Relaxed surfaces of RbNiAsO4 (R-3)

Miller indices refer to the conventional cell with roughly a = 5.0 Å, c = 29.1 Å. A slab's termination, or an adsorbate's site, needn't be the most stable one. Unless it was free, the lattice is the bulk crystal's, which may come from another functional.

A (11-20) slab (12 As, 12 Ni, 48 O and 12 Rb atoms), relaxed in r2SCAN with the first 32 atoms held:
84
Lattice="8.6757 0 0 -2.8914 19.7912 0 0 0 24.171" pbc="T T F"
O 7.249 8.713 10.456
O 1.465 18.609 10.456
O -0.019 1.182 11.209
O 2.873 11.077 11.209
O 2.936 1.18 11.254
O 5.758 1.18 11.286
O -0.025 11.075 11.286
O 5.828 11.075 11.254
Ni 1.445 0.031 12.086
As 4.338 1.716 12.085
O 4.338 3.39 12.085
Rb 7.231 3.641 12.085
Rb 4.338 6.253 12.086
O 7.23 6.504 12.086
As 7.23 8.178 12.086
Ni 1.447 9.863 12.085
Ni 4.337 9.926 12.086
As -1.446 11.612 12.085
O -1.446 13.286 12.085
Rb 1.447 13.537 12.085
Rb -1.446 16.148 12.086
O 1.447 16.399 12.086
As 1.447 18.074 12.086
Ni 4.339 19.759 12.085
O -0.044 8.714 12.917
O 5.81 8.714 12.885
O 0.026 18.61 12.885
O 2.848 18.61 12.917
O 2.911 8.712 12.962
O 5.803 18.608 12.962
O 4.319 1.181 13.715
O -1.464 11.077 13.715
O 2.667 8.321 8.021
O 5.56 18.217 8.021
O 7.249 1.182 8.828
O 1.465 11.078 8.828
O 1.477 1.101 8.855
O 4.369 10.996 8.855
Rb 2.916 3.653 9.365
Rb -0.095 6.124 9.419
Rb 5.808 13.549 9.365
Rb 2.797 16.02 9.419
As 0.027 1.702 9.558
O 0.108 3.369 9.554
As 2.798 7.945 9.6
As 2.919 11.597 9.558
O 3 13.265 9.554
As 5.69 17.841 9.6
Ni 6.051 0.031 9.712
Ni 0.268 9.927 9.712
Ni 5.547 9.795 9.764
Ni -0.237 19.69 9.764
O 2.713 6.309 9.96
O 5.606 16.205 9.96
O 4.241 8.55 10.437
O -1.543 18.446 10.438
O 1.412 8.607 10.489
O 4.304 18.503 10.489
O 1.48 1.287 13.682
O 7.327 1.344 13.734
O 1.544 11.24 13.733
O 4.372 11.182 13.682
O 0.179 3.585 14.211
O 3.071 13.48 14.211
Ni 6.021 0.099 14.407
Ni 0.238 9.995 14.407
Ni 5.517 9.863 14.459
Ni -0.267 19.759 14.459
As 0.095 1.949 14.571
O 2.784 6.525 14.617
As 2.866 8.193 14.613
As 2.987 11.844 14.571
O 5.676 16.42 14.617
As 5.758 18.088 14.613
Rb 2.988 3.77 14.752
Rb -0.024 6.241 14.806
Rb 5.88 13.666 14.752
Rb 2.868 16.136 14.806
O 4.319 8.712 15.343
O 1.416 8.793 15.316
O -1.464 18.608 15.343
O 4.308 18.689 15.316
O 0.225 1.573 16.15
O 3.117 11.468 16.15

A (11-20) slab (12 As, 12 Ni, 48 O and 12 Rb atoms), relaxed in r2SCAN with the first 50 atoms held:
84
Lattice="8.6757 0 0 -2.8914 19.7912 0 0 0 24.171" pbc="T T F"
O 2.667 8.321 6.771
O 5.56 18.217 6.771
O 1.477 1.101 7.605
O 7.249 1.182 7.578
O 4.369 10.996 7.605
O 1.465 11.078 7.578
Rb 2.916 3.653 8.115
Rb 5.808 13.549 8.115
Rb -0.095 6.124 8.169
Rb 2.797 16.02 8.169
As 0.027 1.702 8.308
O 0.108 3.369 8.304
As 2.798 7.945 8.35
As 2.919 11.597 8.308
O 3 13.265 8.304
As 5.69 17.841 8.35
Ni 6.051 0.031 8.462
Ni 5.547 9.795 8.514
Ni 0.268 9.927 8.462
Ni -0.237 19.69 8.514
O 2.713 6.309 8.71
O 5.606 16.205 8.71
O 4.241 8.55 9.187
O 1.412 8.607 9.239
O 7.249 8.713 9.206
O -1.543 18.446 9.188
O 4.304 18.503 9.239
O 1.465 18.609 9.206
O -0.019 1.182 9.959
O 2.936 1.18 10.004
O 5.758 1.18 10.036
O -0.025 11.075 10.036
O 2.873 11.077 9.959
O 5.828 11.075 10.004
Ni 1.445 0.031 10.836
As 4.338 1.716 10.835
O 4.338 3.39 10.835
Rb 7.231 3.641 10.835
Rb 4.338 6.253 10.836
O 7.23 6.504 10.836
As 7.23 8.178 10.836
Ni 1.447 9.863 10.835
Ni 4.337 9.926 10.836
As -1.446 11.612 10.835
O -1.446 13.286 10.835
Rb 1.447 13.537 10.835
Rb -1.446 16.148 10.836
O 1.447 16.399 10.836
As 1.447 18.074 10.836
Ni 4.339 19.759 10.835
O 5.816 8.713 11.633
O 0.032 18.609 11.633
O -0.068 8.708 11.708
O 2.91 8.797 11.711
O 2.824 18.604 11.708
O 5.802 18.693 11.711
O 1.501 1.306 12.428
O 4.393 11.201 12.428
O 4.346 1.113 12.494
O 7.335 1.364 12.49
O -1.437 11.009 12.494
O 1.551 11.259 12.489
O 0.196 3.601 12.953
O 3.088 13.497 12.953
Ni 6.038 0.106 13.168
Ni 5.547 9.877 13.199
Ni 0.254 10.002 13.168
Ni -0.237 19.773 13.199
As 0.11 1.965 13.316
O 2.8 6.555 13.316
As 3.002 11.86 13.316
O 5.692 16.451 13.316
As 2.882 8.224 13.352
As 5.774 18.119 13.352
Rb 2.992 3.785 13.509
Rb 5.884 13.681 13.509
Rb -0.011 6.258 13.551
Rb 2.881 16.153 13.551
O 4.337 8.729 14.08
O 1.438 8.806 14.075
O -1.446 18.625 14.08
O 4.33 18.702 14.075
O 0.239 1.594 14.897
O 3.131 11.489 14.897

A (11-20) slab with OH added as an adsorbate (12 As, 1 H, 12 Ni, 49 O and 12 Rb atoms, net moment 1 μB), relaxed in r2SCAN with the first 50 atoms held:
86
Lattice="8.6757 0 0 -2.8914 19.7912 0 0 0 24.171" pbc="T T F"
O 2.667 8.321 6.771
O 5.56 18.217 6.771
O 1.477 1.101 7.605
O 7.249 1.182 7.578
O 4.369 10.996 7.605
O 1.465 11.078 7.578
Rb 2.916 3.653 8.115
Rb 5.808 13.549 8.115
Rb -0.095 6.124 8.169
Rb 2.797 16.02 8.169
As 0.027 1.702 8.308
O 0.108 3.369 8.304
As 2.798 7.945 8.35
As 2.919 11.597 8.308
O 3 13.265 8.304
As 5.69 17.841 8.35
Ni 6.051 0.031 8.462
Ni 5.547 9.795 8.514
Ni 0.268 9.927 8.462
Ni -0.237 19.69 8.514
O 2.713 6.309 8.71
O 5.606 16.205 8.71
O 4.241 8.55 9.187
O 1.412 8.607 9.239
O 7.249 8.713 9.206
O -1.543 18.446 9.188
O 4.304 18.503 9.239
O 1.465 18.609 9.206
O -0.019 1.182 9.959
O 2.936 1.18 10.004
O 5.758 1.18 10.036
O -0.025 11.075 10.036
O 2.873 11.077 9.959
O 5.828 11.075 10.004
Ni 1.445 0.031 10.836
As 4.338 1.716 10.835
O 4.338 3.39 10.835
Rb 7.231 3.641 10.835
Rb 4.338 6.253 10.836
O 7.23 6.504 10.836
As 7.23 8.178 10.836
Ni 1.447 9.863 10.835
Ni 4.337 9.926 10.836
As -1.446 11.612 10.835
O -1.446 13.286 10.835
Rb 1.447 13.537 10.835
Rb -1.446 16.148 10.836
O 1.447 16.399 10.836
As 1.447 18.074 10.836
Ni 4.339 19.759 10.835
O 5.821 8.735 11.621
O -0.007 18.6 11.595
O -0.049 8.732 11.672
O 2.897 8.761 11.681
O 2.78 18.642 11.711
O 5.851 18.687 11.8
O 7.305 1.346 12.387
O 4.224 1.221 12.476
O -1.368 11.063 12.493
O 1.47 11.091 12.531
O 1.462 1.345 12.577
O 4.359 11.023 12.556
O 3.044 13.338 12.956
Ni 2.798 0.015 13.129
O 0.149 3.625 13.167
Ni 0.124 9.965 13.238
As 0.019 1.975 13.269
O 2.594 6.56 13.3
As 2.826 8.212 13.317
Ni 5.645 9.748 13.338
Rb 3.037 16.141 13.304
O 6.038 16.328 13.296
Rb 3.012 3.834 13.371
As 2.962 11.719 13.381
As 6.03 17.992 13.383
Rb 5.9 13.571 13.525
Rb -0.191 6.375 13.627
Ni 6.829 0.248 13.871
O 4.259 8.6 14.11
O 1.373 8.87 14.055
O -1.32 9.1 14.146
O -1.265 18.654 14.116
O 4.565 18.353 14.213
O 8.189 1.363 14.762
O 2.977 11.4 14.975
H -1.196 9.162 15.099

A (11-20) slab with OH added as an adsorbate (12 As, 1 H, 12 Ni, 49 O and 12 Rb atoms, net moment 1 μB), relaxed in r2SCAN with the first 50 atoms held:
86
Lattice="8.6757 0 0 -2.8914 19.7912 0 0 0 24.171" pbc="T T F"
O 2.667 8.321 6.771
O 5.56 18.217 6.771
O 1.477 1.101 7.605
O 7.249 1.182 7.578
O 4.369 10.996 7.605
O 1.465 11.078 7.578
Rb 2.916 3.653 8.115
Rb 5.808 13.549 8.115
Rb -0.095 6.124 8.169
Rb 2.797 16.02 8.169
As 0.027 1.702 8.308
O 0.108 3.369 8.304
As 2.798 7.945 8.35
As 2.919 11.597 8.308
O 3 13.265 8.304
As 5.69 17.841 8.35
Ni 6.051 0.031 8.462
Ni 5.547 9.795 8.514
Ni 0.268 9.927 8.462
Ni -0.237 19.69 8.514
O 2.713 6.309 8.71
O 5.606 16.205 8.71
O 4.241 8.55 9.187
O 1.412 8.607 9.239
O 7.249 8.713 9.206
O -1.543 18.446 9.188
O 4.304 18.503 9.239
O 1.465 18.609 9.206
O -0.019 1.182 9.959
O 2.936 1.18 10.004
O 5.758 1.18 10.036
O -0.025 11.075 10.036
O 2.873 11.077 9.959
O 5.828 11.075 10.004
Ni 1.445 0.031 10.836
As 4.338 1.716 10.835
O 4.338 3.39 10.835
Rb 7.231 3.641 10.835
Rb 4.338 6.253 10.836
O 7.23 6.504 10.836
As 7.23 8.178 10.836
Ni 1.447 9.863 10.835
Ni 4.337 9.926 10.836
As -1.446 11.612 10.835
O -1.446 13.286 10.835
Rb 1.447 13.537 10.835
Rb -1.446 16.148 10.836
O 1.447 16.399 10.836
As 1.447 18.074 10.836
Ni 4.339 19.759 10.835
O 5.806 8.741 11.607
O 0.032 18.606 11.632
O -0.062 8.742 11.673
O 2.931 8.768 11.697
O 2.826 18.598 11.708
O 5.802 18.689 11.71
O 1.504 1.306 12.426
O 4.348 1.109 12.493
O 7.338 1.361 12.491
O 4.427 11.029 12.517
O -1.504 11.057 12.494
O 1.545 11.143 12.558
O 3.165 13.362 12.877
O 0.2 3.606 12.956
Ni 6.041 0.102 13.169
Ni 5.708 9.883 13.24
Ni -0.237 19.773 13.199
As 0.114 1.969 13.316
As 2.965 8.244 13.347
Ni 0.162 9.89 13.31
O 5.702 16.442 13.309
As 5.777 18.113 13.349
O 3.008 6.576 13.366
As 2.984 11.762 13.357
Rb 3.002 3.796 13.515
Rb 5.903 13.661 13.524
Rb 2.919 16.1 13.488
Rb -0.002 6.343 13.56
O 1.547 8.747 14.124
O 4.445 8.828 14.067
O 7.183 9.057 14.104
O -1.446 18.62 14.079
O 4.328 18.684 14.07
O 0.245 1.587 14.894
H 7.009 8.993 15.049
O 3.105 11.509 14.959

A (11-20) slab (12 As, 12 Ni, 48 O and 12 Rb atoms), relaxed in HSE06+D4 with the first 50 atoms held:
84
Lattice="8.6757 0 0 -2.8914 19.7912 0 0 0 24.171" pbc="T T F"
O 2.667 8.321 6.771
O 5.56 18.217 6.771
O 1.477 1.101 7.605
O 7.249 1.182 7.578
O 4.369 10.996 7.605
O 1.465 11.078 7.578
Rb 2.916 3.653 8.115
Rb 5.808 13.549 8.115
Rb -0.095 6.124 8.169
Rb 2.797 16.02 8.169
As 0.027 1.702 8.308
O 0.108 3.369 8.304
As 2.798 7.945 8.35
As 2.919 11.597 8.308
O 3 13.265 8.304
As 5.69 17.841 8.35
Ni 6.051 0.031 8.462
Ni 5.547 9.795 8.514
Ni 0.268 9.927 8.462
Ni -0.237 19.69 8.514
O 2.713 6.309 8.71
O 5.606 16.205 8.71
O 4.241 8.55 9.187
O 1.412 8.607 9.239
O 7.249 8.713 9.206
O -1.543 18.446 9.188
O 4.304 18.503 9.239
O 1.465 18.609 9.206
O -0.019 1.182 9.959
O 2.936 1.18 10.004
O 5.758 1.18 10.036
O -0.025 11.075 10.036
O 2.873 11.077 9.959
O 5.828 11.075 10.004
Ni 1.445 0.031 10.836
As 4.338 1.716 10.835
O 4.338 3.39 10.835
Rb 7.231 3.641 10.835
Rb 4.338 6.253 10.836
O 7.23 6.504 10.836
As 7.23 8.178 10.836
Ni 1.447 9.863 10.835
Ni 4.337 9.926 10.836
As -1.446 11.612 10.835
O -1.446 13.286 10.835
Rb 1.447 13.537 10.835
Rb -1.446 16.148 10.836
O 1.447 16.399 10.836
As 1.447 18.074 10.836
Ni 4.339 19.759 10.835
O 5.827 8.717 11.624
O 0.043 18.612 11.624
O -0.087 8.719 11.703
O 2.906 8.801 11.72
O 2.805 18.615 11.703
O 5.798 18.697 11.72
O 1.491 1.298 12.437
O 4.383 11.193 12.437
O 4.346 1.118 12.478
O 7.344 1.368 12.49
O -1.438 11.014 12.478
O 1.56 11.263 12.489
O 0.204 3.594 12.926
O 3.096 13.489 12.926
Ni 6.051 0.113 13.169
Ni 5.518 9.86 13.2
Ni 0.267 10.009 13.169
Ni -0.265 19.756 13.2
As 0.111 1.966 13.297
O 2.782 6.547 13.28
As 2.87 8.209 13.338
As 3.003 11.861 13.297
O 5.674 16.443 13.28
As 5.762 18.105 13.338
Rb 2.99 3.805 13.48
Rb -0.011 6.225 13.536
Rb 5.882 13.701 13.48
Rb 2.881 16.121 13.536
O 4.316 8.698 14.074
O 1.437 8.786 14.062
O -1.467 18.593 14.074
O 4.329 18.682 14.062
O 0.222 1.605 14.876
O 3.114 11.5 14.876

A (11-20) slab with OH added as an adsorbate (12 As, 1 H, 12 Ni, 49 O and 12 Rb atoms, net moment 1 μB), relaxed in HSE06+D4 with the first 50 atoms held:
86
Lattice="8.6757 0 0 -2.8914 19.7912 0 0 0 24.171" pbc="T T F"
O 2.667 8.321 6.771
O 5.56 18.217 6.771
O 1.477 1.101 7.605
O 7.249 1.182 7.578
O 4.369 10.996 7.605
O 1.465 11.078 7.578
Rb 2.916 3.653 8.115
Rb 5.808 13.549 8.115
Rb -0.095 6.124 8.169
Rb 2.797 16.02 8.169
As 0.027 1.702 8.308
O 0.108 3.369 8.304
As 2.798 7.945 8.35
As 2.919 11.597 8.308
O 3 13.265 8.304
As 5.69 17.841 8.35
Ni 6.051 0.031 8.462
Ni 5.547 9.795 8.514
Ni 0.268 9.927 8.462
Ni -0.237 19.69 8.514
O 2.713 6.309 8.71
O 5.606 16.205 8.71
O 4.241 8.55 9.187
O 1.412 8.607 9.239
O 7.249 8.713 9.206
O -1.543 18.446 9.188
O 4.304 18.503 9.239
O 1.465 18.609 9.206
O -0.019 1.182 9.959
O 2.936 1.18 10.004
O 5.758 1.18 10.036
O -0.025 11.075 10.036
O 2.873 11.077 9.959
O 5.828 11.075 10.004
Ni 1.445 0.031 10.836
As 4.338 1.716 10.835
O 4.338 3.39 10.835
Rb 7.231 3.641 10.835
Rb 4.338 6.253 10.836
O 7.23 6.504 10.836
As 7.23 8.178 10.836
Ni 1.447 9.863 10.835
Ni 4.337 9.926 10.836
As -1.446 11.612 10.835
O -1.446 13.286 10.835
Rb 1.447 13.537 10.835
Rb -1.446 16.148 10.836
O 1.447 16.399 10.836
As 1.447 18.074 10.836
Ni 4.339 19.759 10.835
O 5.82 8.745 11.601
O 0.044 18.61 11.627
O -0.077 8.748 11.668
O 2.936 8.77 11.704
O 2.808 18.609 11.702
O 5.799 18.694 11.719
O 1.496 1.297 12.434
O 4.35 1.115 12.477
O 7.352 1.37 12.493
O 4.426 11.022 12.527
O -1.518 11.058 12.479
O 1.561 11.138 12.566
O 0.218 3.605 12.926
O 3.174 13.352 12.854
Ni 6.057 0.112 13.165
Ni 5.705 9.891 13.229
Ni -0.263 19.756 13.201
As 0.12 1.976 13.295
As 2.984 8.241 13.333
Ni 0.178 9.882 13.324
As 2.992 11.763 13.344
O 5.683 16.437 13.275
As 5.765 18.102 13.336
O 3.044 6.58 13.35
Rb 3.014 3.819 13.494
Rb 0.026 6.313 13.53
Rb 5.907 13.686 13.504
Rb 2.919 16.071 13.472
O 4.454 8.841 14.048
O 1.572 8.726 14.114
O 7.161 9.107 14.119
O -1.467 18.592 14.074
O 4.327 18.669 14.058
O 0.236 1.608 14.874
O 3.106 11.521 14.943
H 6.959 8.958 15.045
